Relaxed structures: amorphous Si87Ti7Mg6 oxynitride with 39% N

A learned potential made each cell by melting and quenching, and set its density. DFT then relaxed only the atoms.

A cell of the glass (Mg2N20O30Si27Ti2), relaxed in r2SCAN:
81
Lattice="10.088 0 0 0 10.088 0 0 0 10.088" pbc="T T T"
Si 8.301 0.288 0.145
O 9.901 7.049 0.142
N 2.609 1.157 0.288
Ti 6.19 2.754 0.256
N 5.981 7.193 0.513
N 9.925 0.102 0.801
Si 4.168 0.83 0.845
Si 6.814 5.676 0.9
O 7.16 9.658 1.208
O 1.484 3.274 1.401
N 5.957 4.336 1.396
O 8.363 5.553 1.448
O 1.981 7.895 1.404
Si 5.882 8.618 1.446
N 4.878 2.143 1.631
Si 0.547 7.108 1.603
N 4.298 9.367 1.606
O 1.017 5.673 2.108
Si 2.909 8.751 2.408
Si 10.026 9.686 2.395
Si 4.842 3.621 2.51
Si 1.849 4.368 2.545
O 3.457 4.488 2.478
N 9.647 8.025 2.663
O 1.644 9.935 2.758
O 6.157 8.128 3.063
N 8.843 0.207 3.508
Ti 8.082 8.551 3.709
N 3.339 8.035 3.905
O 5.255 3.474 4.083
O 1.407 4.133 4.095
O 0.694 1.702 4.331
Si 4.994 7.59 4.315
Si 1.756 0.504 4.388
O 3.264 0.867 4.433
N 5.259 6.086 4.723
Si 9.258 1.312 4.807
O 8.308 2.615 4.866
O 1.277 6.512 5.006
N 1.065 9.183 5.119
Si 2.141 7.854 5.185
Si 5.338 4.577 5.327
Si 0.839 5 5.342
O 5.387 8.769 5.422
O 9.311 4.906 5.521
N 8.063 8.534 5.597
Mg 4.468 0.497 5.785
Si 8.258 3.775 6.004
O 6.773 4.323 6.1
Si 9.7 9.107 6.147
N 9.36 0.627 6.32
O 4.24 4.173 6.507
Si 6.591 8.918 6.588
O 2.707 7.941 6.726
O 1.366 4.587 6.815
N 6.194 0.446 7.052
O 0.08 8.005 7.253
O 3.671 1.071 7.441
O 8.628 3.062 7.474
Mg 7.984 1.096 7.626
O 6.319 7.784 7.734
Si 1.563 7.939 7.929
Si 5.073 1.233 8.138
Si 4.304 4.174 8.147
Si 1.436 4.926 8.402
O 4.858 5.679 8.549
N 5.365 2.912 8.64
O 1.772 6.495 8.624
O 8.281 9.692 8.821
Si 6.115 6.661 8.864
O 1.619 9.225 8.904
Si 9.331 2.933 9.01
N 2.746 3.96 9.008
N 0.666 1.995 9.122
N 10.004 4.538 9.244
N 7.419 5.625 9.29
Si 1.144 0.44 9.749
O 5.273 0.635 9.689
N 8.047 2.062 9.899
Si 1.999 2.742 10.012
Si 8.997 5.722 9.967

A cell of the glass (Mg2N18O29Si25Ti2), relaxed in r2SCAN:
76
Lattice="9.8696 0 0 0 9.8696 0 0 0 9.8696" pbc="T T T"
Si 7.115 2.025 0.094
N 2.264 8.732 0.084
Si 3.573 0.031 0.205
Mg 3.021 4.205 0.221
O 5.064 9.248 0.344
O 5.671 2.698 0.547
Si 7.162 6.541 0.832
Si 2.107 7.237 0.956
O 7.559 0.887 1.147
N 5.499 6.733 1.079
Si 8.804 9.67 1.322
O 0.438 4.162 1.487
O 7.396 8.185 1.503
O 3.38 0.892 1.567
Si 5.668 8.396 1.596
O 7.581 5.236 1.71
O 0.707 6.899 1.746
O 3.771 4.468 1.982
O 3.235 6.961 2.073
Si 4.514 5.889 2.191
N 0.204 0.062 2.29
Ti 0.324 5.442 2.792
Si 3.992 0.55 3.009
N 5.003 8.978 3.029
Si 7.164 5.037 3.302
O 4.895 1.856 3.476
O 1.788 2.093 3.48
Si 1.192 0.603 3.592
O 7.051 3.448 3.613
N 5.6 5.747 3.567
Mg 3.087 3.479 3.749
N 8.624 5.749 3.908
O 7.466 0.885 4.003
O 1.701 5.113 4.019
N 2.846 9.703 4.075
Si 6.371 2.08 4.176
Si 4.071 8.56 4.521
O 0.194 0.315 4.879
N 3.562 6.982 4.931
Si 8.485 0.121 5.059
Si 4.846 5.793 5.135
Si 8.998 6.902 5.125
O 0.741 7.18 5.055
N 7.998 8.302 5.139
Si 2.061 6.201 5.269
N 4.065 4.347 5.479
O 5.261 8.892 5.687
O 6.041 2.17 5.755
O 6.028 6.459 6.109
Si 6.576 8.028 6.156
O 8.188 0.862 6.49
O 8.726 6.106 6.538
Si 7.154 2.021 6.921
O 2.259 2.748 6.942
Si 3.26 4.111 6.949
N 2.135 5.537 6.886
O 7.859 3.483 7.036
O 7.255 8.382 7.605
Ti 8.283 5.022 7.862
O 1.2 0.496 8.057
N 0.392 7.586 8.108
Si 2.126 1.808 8.25
Si 1.191 6.057 8.217
N 6.429 1.717 8.403
N 4.154 3.871 8.402
N 0.107 4.791 8.634
Si 8.518 7.894 8.557
N 3.624 1.242 8.87
Si 4.917 2.441 8.902
Si 0.876 9.033 8.939
N 7.837 6.459 9.201
O 1.44 2.716 9.514
O 2.202 6.064 9.61
N 9.149 9.142 9.602
O 8.461 2.98 9.791
Si 0.087 3.619 9.859

A cell of the glass (Mg2N20O30Si27Ti2), relaxed in r2SCAN:
81
Lattice="10.088 0 0 0 10.088 0 0 0 10.088" pbc="T T T"
N 5.683 5.439 0.01
Si 1.383 1.481 0.2
Ti 1.131 8.334 0.414
O 9.976 1.973 0.632
N 7.165 2.24 0.727
N 1.554 6.327 0.713
O 7.744 6.583 0.958
N 9.455 8.457 1.087
O 4.541 3.263 1.294
O 2.413 1.554 1.468
Si 6.298 6.032 1.533
O 5.732 9.607 1.497
Si 8.715 1.965 1.645
O 9.66 5.051 1.824
Si 6.201 3.019 1.937
Si 1.127 5.4 2.045
O 1.896 8.615 2.03
O 2.096 4.065 2.161
Si 3.052 2.786 2.267
N 6.811 4.551 2.283
O 8.707 0.562 2.421
N 5.382 7.105 2.373
Si 8.908 9.078 2.616
Si 5.765 8.646 2.815
Si 8.433 4.694 2.868
N 8.917 3.016 3.07
O 6.027 2.048 3.203
O 7.442 8.595 3.263
Si 1.414 7.964 3.439
N 1.34 6.257 3.524
N 3.474 2.307 3.84
N 9.991 8.662 3.879
N 4.857 9.725 3.968
O 8.462 5.651 4.125
Si 4.998 1.412 4.288
Si 9.69 2.868 4.585
O 2.502 8.285 4.618
O 0.881 1.802 4.703
Mg 8.348 7.424 4.778
O 0.503 4.177 5.076
Si 1.191 5.644 5.104
Si 3.667 9.313 5.125
O 5.124 6.684 5.198
Si 2.498 2.007 5.256
Mg 0.617 9.927 5.288
O 2.565 0.378 5.578
O 8.604 2.342 5.675
O 2.685 5.64 5.827
N 5.011 1.617 5.922
Si 4.263 5.654 6.104
O 0.278 6.621 6.121
O 4.933 4.257 6.317
Si 5.583 7.749 6.38
N 7.17 8.18 6.389
O 4.364 8.801 6.495
O 9.425 0.008 6.729
N 2.681 2.852 6.764
Si 4.511 2.792 6.965
Si 8.885 1.548 7.093
O 4.935 6.578 7.516
O 0.083 2.36 7.638
Si 0.317 6.526 7.769
Ti 8.058 9.05 7.751
Si 1.389 3.256 7.902
N 7.65 1.131 8.128
N 0.866 4.904 8.237
O 1.721 7.207 8.455
N 9.203 7.437 8.546
N 5.24 2.918 8.622
N 3.504 5.164 9.113
Si 6.459 1.703 9.191
Si 4.688 6.469 9.192
O 5.346 0.498 9.337
O 1.978 2.665 9.32
Si 1.947 5.746 9.3
N 7.145 8.647 9.408
Si 4.692 4.076 9.746
O 4.534 8.007 9.653
O 1.395 10.055 9.737
Si 5.667 9.176 10.038
Si 8.383 7.667 10.061

A cell of the glass (Mg2N20O32Si28Ti2), relaxed in r2SCAN:
84
Lattice="10.2136 0 0 0 10.2136 0 0 0 10.2136" pbc="T T T"
N 4.805 1.361 0.083
O 2.823 6.567 0.251
O 9.844 0.572 0.495
O 5.409 6.278 0.47
O 8.373 8.223 0.743
Mg 4.232 8.053 0.792
O 5.878 9.117 0.788
Si 8.553 1.633 0.989
O 7.283 4.486 1.084
N 0.841 8.019 1.157
Si 5.6 0.578 1.265
Si 6.068 5.41 1.733
Si 2.013 6.929 1.684
N 7.24 0.883 1.812
O 1.828 0.581 1.928
Si 9.576 8.233 1.889
Si 0.231 0.697 2.049
O 3.053 2.906 2.142
N 9.586 2.201 2.31
O 4.821 4.702 2.455
N 1.96 5.534 2.622
O 6.67 6.626 2.607
O 3.271 7.776 2.618
N 4.611 0.553 2.694
Si 3.091 1.383 2.655
N 9.454 9.711 2.822
Si 3.261 4.312 2.965
O 9.331 7.197 3.103
Si 7.858 0.04 3.248
N 6.63 9.188 3.919
Si 9.166 2.568 3.951
Si 6.543 7.377 4.055
O 2.61 1.335 4.19
Si 3.589 7.741 4.317
Si 5.119 10.2 4.255
O 8.15 1.229 4.391
Si 1.803 5.529 4.393
N 8.063 3.681 4.502
O 5.035 7.012 4.532
N 2.893 4.288 4.601
Si 9.391 6.979 4.708
O 0.334 2.618 4.795
O 0.199 5.68 4.82
O 3.928 9.242 4.81
N 7.741 6.599 5.051
N 2.321 7.051 5.225
Si 1.573 1.719 5.339
N 5.268 1.297 5.38
Ti 6.832 2.468 5.624
Si 7.791 4.964 5.596
O 0.78 0.323 5.675
N 9.993 8.031 5.934
N 6.316 4.29 6.08
Si 1.244 7.296 6.601
Si 4.215 1.62 6.731
N 2.543 2.145 6.665
Si 0.171 9.527 6.736
O 8.896 4.958 6.824
O 7.616 1.798 7.148
Si 5.499 4.344 7.542
O 4.857 2.871 7.587
O 1.366 8.701 7.608
N 1.163 5.941 7.708
O 4.233 0.381 7.776
O 9.573 0.195 7.869
O 0.42 3.22 7.912
Si 10.055 4.784 7.93
N 4.534 5.765 8.061
Si 1.911 2.606 8.193
Si 8.252 1.089 8.435
N 6.65 4.71 8.784
Ti 2.785 5.621 8.837
O 2.614 3.872 8.994
O 6.668 7.595 8.962
Si 5.867 6.183 9.107
O 2.166 1.293 9.162
O 7.467 10.067 9.154
Si 3.742 0.551 9.344
O 9.276 4.874 9.391
N 8.216 2.368 9.705
Si 7.876 4.087 9.775
Mg 1.288 9.42 9.785
O 3.244 9.302 9.878
Si 7.16 8.745 10.025

A cell of the glass (MgN20O31Si27Ti3), relaxed in r2SCAN:
82
Lattice="10.1283 0 0 0 10.1283 0 0 0 10.1283" pbc="T T T"
Si 7.081 3.322 0.541
O 9.801 7.622 0.623
O 4.196 7.871 0.649
O 5.907 4.505 0.75
O 0.893 5.368 0.851
Si 9.912 4.213 1.141
N 8.226 4.576 1.122
Si 6.942 5.778 1.093
Si 0.377 9.029 1.063
Si 7.656 0.246 1.242
Ti 4.709 9.544 1.376
N 7.439 1.963 1.542
N 6.48 9.307 1.932
O 9.216 9.841 1.98
N 1.599 8.677 2.284
O 6.69 6.541 2.469
N 10.073 3.357 2.595
N 3.948 0.51 2.723
N 1.076 1.029 2.967
Si 2.383 10.076 3.14
Ti 8.322 2.955 3.176
O 2.623 3.369 3.213
Si 6.465 8.013 3.155
Si 1.215 2.626 3.463
N 9.965 6.499 3.503
Si 9.782 0.242 3.57
Si 1.005 7.631 3.65
O 4.91 7.873 3.745
O 4.14 5.36 3.919
N 8.512 1.247 4.154
O 7.567 8.377 4.187
O 8.172 4.435 4.261
Si 4.386 0.832 4.423
Si 3.626 3.888 4.4
N 0.292 9.081 4.541
Si 9.307 5.566 4.687
Si 3.989 6.837 4.656
O 5.909 0.31 4.814
N 2.35 7.503 4.824
N 2.882 0.007 4.861
N 4.549 2.521 4.899
O 0.989 2.534 5.094
Si 7.358 0.812 5.447
O 0.319 4.91 5.614
Mg 8.778 8.338 5.573
Si 1.753 9.062 5.589
O 2.809 4.296 5.753
O 8.663 6.447 6.014
Si 1.332 3.792 6.061
O 4.746 6.584 6.102
N 6.917 2.18 6.411
O 8.166 9.939 6.47
Si 5.181 2.483 6.567
O 5.07 4.045 7.13
N 1.005 9.182 7.127
Si 5.246 5.642 7.339
N 4.549 1.184 7.391
O 8.702 3.935 7.502
Si 8.395 6.258 7.627
O 1.193 3.56 7.651
O 6.824 5.85 7.702
Si 7.828 2.586 7.756
O 9.085 1.579 8.088
O 8.331 7.901 8.081
Ti 9.305 9.972 8.252
O 5.857 8.854 8.437
Si 4.764 0.004 8.472
Si 10.035 4.085 8.463
O 3.428 8.966 8.507
O 4.393 6.224 8.617
Si 1.705 8.907 8.613
N 9.724 5.777 8.656
O 6.997 2.839 9.123
Si 7.193 8.353 9.229
N 1.912 7.293 9.264
Si 3.606 7.394 9.371
N 0.722 9.783 9.688
N 7.981 9.773 9.778
O 10.051 3.316 9.891
Si 0.532 6.53 9.901
O 4.796 0.464 10.049
O 7.007 6.989 10.107

A cell of the glass (Mg2N20O32Si28Ti2), relaxed in r2SCAN:
84
Lattice="10.2136 0 0 0 10.2136 0 0 0 10.2136" pbc="T T T"
Si 5.771 6.872 0.247
O 9.94 7.287 0.3
O 2.348 7.837 0.328
Si 7.246 4.2 0.527
N 4.253 5.908 0.547
Si 0.855 8.447 0.477
N 9.35 1.72 0.571
O 7.924 8.719 0.702
N 7.18 6.039 0.79
N 3.126 3.151 0.897
O 5.367 8.313 0.918
Si 3.738 1.533 1.038
O 0.462 4.146 1.003
Si 8.49 7.225 1.099
Ti 6.219 9.943 1.175
O 2.743 0.436 1.675
O 0.608 9.292 1.842
N 5.22 1.419 1.901
Si 1.791 3.761 1.897
N 7.424 3.164 1.995
Si 8.577 1.783 2.094
O 7.532 0.401 2.342
O 2.505 5.175 2.501
Si 4.073 5.545 2.497
O 5.072 4.264 2.57
O 8.998 6.926 2.627
Si 5.875 2.81 2.775
Si 1.847 9.868 2.774
N 1.402 2.625 2.943
O 2.568 8.445 3.12
N 9.196 1.303 3.676
N 4.49 6.709 3.713
O 6.47 8.653 3.759
Si 0.584 1.895 4.117
Si 8.751 6.703 4.202
Ti 7.888 9.961 4.197
N 1.56 0.37 4.34
O 5.843 2.58 4.424
O 7.205 6.21 4.407
Si 3.168 7.658 4.367
Si 5.968 7.274 4.506
O 9.751 5.611 4.921
O 8.843 8.248 4.887
O 2.166 6.701 5.214
O 0.537 2.948 5.403
O 6.762 0.454 5.466
Si 2.707 0.122 5.602
O 3.96 1.174 5.558
N 3.539 8.814 5.586
Si 5.549 1.563 5.699
Si 0.068 4.395 5.955
N 5.662 7.346 6.264
Si 1.879 6.698 6.82
O 9.04 3.975 6.896
Mg 8.954 8.029 6.862
O 1.848 0.154 7.042
N 1.317 5.076 6.996
Si 4.358 8.238 7.001
O 0.76 7.915 7.166
N 5.595 1.962 7.461
N 6.427 4.684 7.481
Si 6.466 6.412 7.488
O 9.341 9.812 7.642
N 8.141 6.479 7.698
Si 0.712 9.492 7.794
O 4.846 9.545 7.835
N 3.208 7.189 7.899
Si 8.152 4.783 7.966
Si 5.389 3.547 8.167
Si 1.95 4.262 8.394
N 3.697 3.986 8.492
Si 5.271 0.683 8.624
O 5.727 7.056 8.845
O 0.878 3.125 8.89
O 0.781 9.503 9.432
N 8.503 4.069 9.537
O 1.912 5.492 9.502
Mg 8.718 0.086 9.613
O 6.581 0.346 9.605
Si 2.974 6.698 9.601
O 4.097 1.008 9.709
N 5.77 3.683 9.919
Si 9.928 3.193 10.107
Si 4.153 4.139 10.18
